Relaxed structures from a DFT study of Zn on Ga's site next to interstitial H in Ga2O3 (C2/m); on the Ga site with 4 O at 1.84 to 1.87 Å

They can include metastable forms, forms that only their symmetry keeps from distorting, and reference structures, such as a clean host or a free molecule. Many lattices were held, and may come from another functional. Learned potentials proposed many of the starting structures, and made any amorphous part.

A supercell with the defect (67 Ga, 1 H, 102 O and 1 Zn atoms), relaxed in r2SCAN:
171
Lattice="-3.3507 -4.5598 -11.2842 -1.3888 -12.1593 5.641 -10.8679 6.0797 -5.6454" pbc="T T T"
Ga -13.514 1.5 -15.256
O -13.039 -4.559 -13.533
O -13.05 -1.527 -13.489
O -13.047 1.518 -13.482
Ga -10.179 -3.038 -12.957
Ga -10.186 0.001 -12.952
O -9.172 -4.554 -12.667
O -9.185 -1.517 -12.664
Ga -13.342 -6.052 -12.351
Ga -13.403 -3.056 -12.329
Ga -13.407 -0.009 -12.326
O -11.477 -6.108 -11.659
O -11.501 -3.023 -11.652
O -5.38 -4.558 -11.632
O -11.516 0.004 -11.644
O -13.515 -4.575 -11.013
O -13.56 -7.601 -10.93
O -7.44 -6.078 -10.928
O -7.442 -3.04 -10.919
O -13.578 -1.514 -10.93
Ga -11.663 -7.6 -10.252
Ga -11.691 -4.56 -10.254
Ga -11.685 -10.638 -10.242
Ga -5.554 -6.083 -10.233
Ga -5.546 -3.043 -10.236
Ga -11.696 -1.524 -10.248
Ga -11.685 1.523 -10.242
O -9.763 -7.606 -9.917
O -3.646 -6.09 -9.909
O -9.781 -4.562 -9.924
O -9.788 -1.528 -9.914
O -9.778 1.53 -9.917
Ga -8.769 -9.123 -9.625
Ga -8.781 -6.078 -9.627
Ga -8.788 -3.044 -9.624
Ga -8.815 -0.003 -9.62
O -12.045 -12.158 -9.085
O -12.045 -9.115 -9.086
O -5.914 -7.602 -9.079
O -12.029 -6.087 -9.091
O -5.905 -4.558 -9.077
O -12.048 -3.044 -9.09
O -5.892 -1.519 -9.076
O -12.032 0.001 -9.087
O -12.038 3.043 -9.081
O -8.299 -9.119 -7.85
O -8.315 -6.072 -7.853
O -8.312 -3.04 -7.852
O -8.308 -0.005 -7.858
O -8.312 -12.161 -7.847
Ga -5.471 -10.615 -7.321
Ga -11.572 -9.117 -7.31
Ga -5.443 -7.595 -7.3
Ga -11.578 -6.08 -7.309
Ga -5.443 -4.558 -7.301
Ga -11.586 -3.044 -7.315
Ga -5.435 -1.52 -7.295
Ga -11.57 -0.004 -7.312
Ga -11.564 3.033 -7.308
O -10.576 -10.638 -7.021
O -4.446 -9.121 -7.042
O -10.572 -7.6 -7.02
O -4.446 -6.077 -7.013
O -10.583 -4.558 -7.019
O -4.442 -3.041 -7.011
O -10.58 -1.526 -7.015
O -10.567 1.514 -7.023
O -10.568 4.551 -7.008
O -4.489 -12.158 -6.894
Ga -8.676 -13.683 -6.689
Ga -8.672 -10.634 -6.696
Ga -8.666 -7.593 -6.694
Ga -8.675 -4.557 -6.69
Ga -2.538 -3.045 -6.667
Ga -8.668 -1.522 -6.697
Ga -8.658 1.518 -6.696
O -6.79 -13.681 -5.998
O -6.789 -10.663 -6.001
O -12.903 -9.118 -6
O -6.791 -7.58 -6.011
O -12.884 -6.095 -5.973
O -6.782 -4.551 -6.002
O -6.777 -1.52 -6.004
O -6.77 1.516 -6.008
H -4.779 -12.168 -5.443
O -8.864 -12.166 -5.285
O -8.823 -9.125 -5.291
O -8.84 -6.069 -5.292
O -2.704 -4.556 -5.28
O -8.835 -3.033 -5.291
O -2.7 -1.517 -5.277
O -8.828 -0.002 -5.304
O -8.829 3.034 -5.289
Ga -7.029 -12.16 -4.583
Ga -6.931 -9.108 -4.591
Ga -13.059 -7.597 -4.592
Ga -6.952 -6.074 -4.599
Ga -6.943 -3.039 -4.603
Ga -6.942 0.001 -4.605
Ga -6.943 3.041 -4.604
O -5.006 -12.221 -4.439
O -5.022 -15.208 -4.255
O -5.079 -9.07 -4.302
O -11.151 -7.603 -4.264
O -5.048 -6.061 -4.267
O -11.162 -4.558 -4.263
O -5.035 -3.033 -4.27
O -11.172 -1.517 -4.252
O -5.034 0 -4.282
O -11.166 1.521 -4.291
Ga -10.153 -9.12 -3.982
Ga -4.065 -7.601 -3.983
Ga -10.164 -6.078 -3.977
Ga -4.041 -4.554 -3.977
Ga -10.169 -3.037 -3.989
Ga -4.035 -1.516 -3.975
Ga -10.169 0.004 -4.011
Ga -10.162 3.031 -3.979
Ga -3.971 -13.733 -3.939
Zn -3.931 -10.552 -3.923
O -7.295 -10.649 -3.439
O -7.343 -7.584 -3.436
O -7.313 -4.55 -3.439
O -7.296 -1.519 -3.445
O -7.295 1.519 -3.448
O -3.564 -13.674 -2.179
O -9.69 -9.121 -2.206
O -3.565 -7.599 -2.208
O -9.707 -6.073 -2.199
O -3.556 -4.561 -2.206
O -9.727 -3.027 -2.204
O -3.565 -1.517 -2.201
O -3.563 1.518 -2.192
O -3.523 -10.648 -2.102
Ga -6.814 -10.636 -1.666
Ga -6.832 -7.597 -1.673
Ga -6.826 -4.56 -1.668
Ga -6.797 -1.523 -1.679
O -5.816 -12.162 -1.413
O -5.836 -9.112 -1.367
O -5.832 -6.079 -1.376
O -11.969 -4.558 -1.361
O -5.816 -3.049 -1.381
Ga -3.924 -6.085 -1.054
Ga -3.914 -12.143 -1.012
Ga -3.922 -9.125 -1.044
Ga -10.05 -7.6 -1.048
Ga -10.057 -4.554 -1.044
Ga -3.913 -3.044 -1.048
Ga -3.918 -0.002 -1.035
O -8.165 -7.597 -0.359
O -2.034 -6.079 -0.359
O -8.163 -4.561 -0.363
O -2.034 -3.038 -0.358
O -2.025 -9.107 -0.336
O -4.088 -10.641 0.406
O -4.095 -7.599 0.355
O -10.223 -6.08 0.358
O -4.086 -4.563 0.353
Ga -2.203 -7.601 1.025
Ga -2.204 -4.558 1.04
Ga -2.2 -10.643 1.051
O -6.429 -9.119 1.377
O -6.424 -6.078 1.371
Ga -5.435 -10.639 1.681
Ga -5.43 -7.601 1.66
O -2.548 -12.161 2.219
O -2.555 -9.109 2.204
O -2.559 -6.088 2.195
Ga -2.082 -12.17 3.989
Ga -2.12 -9.144 3.965
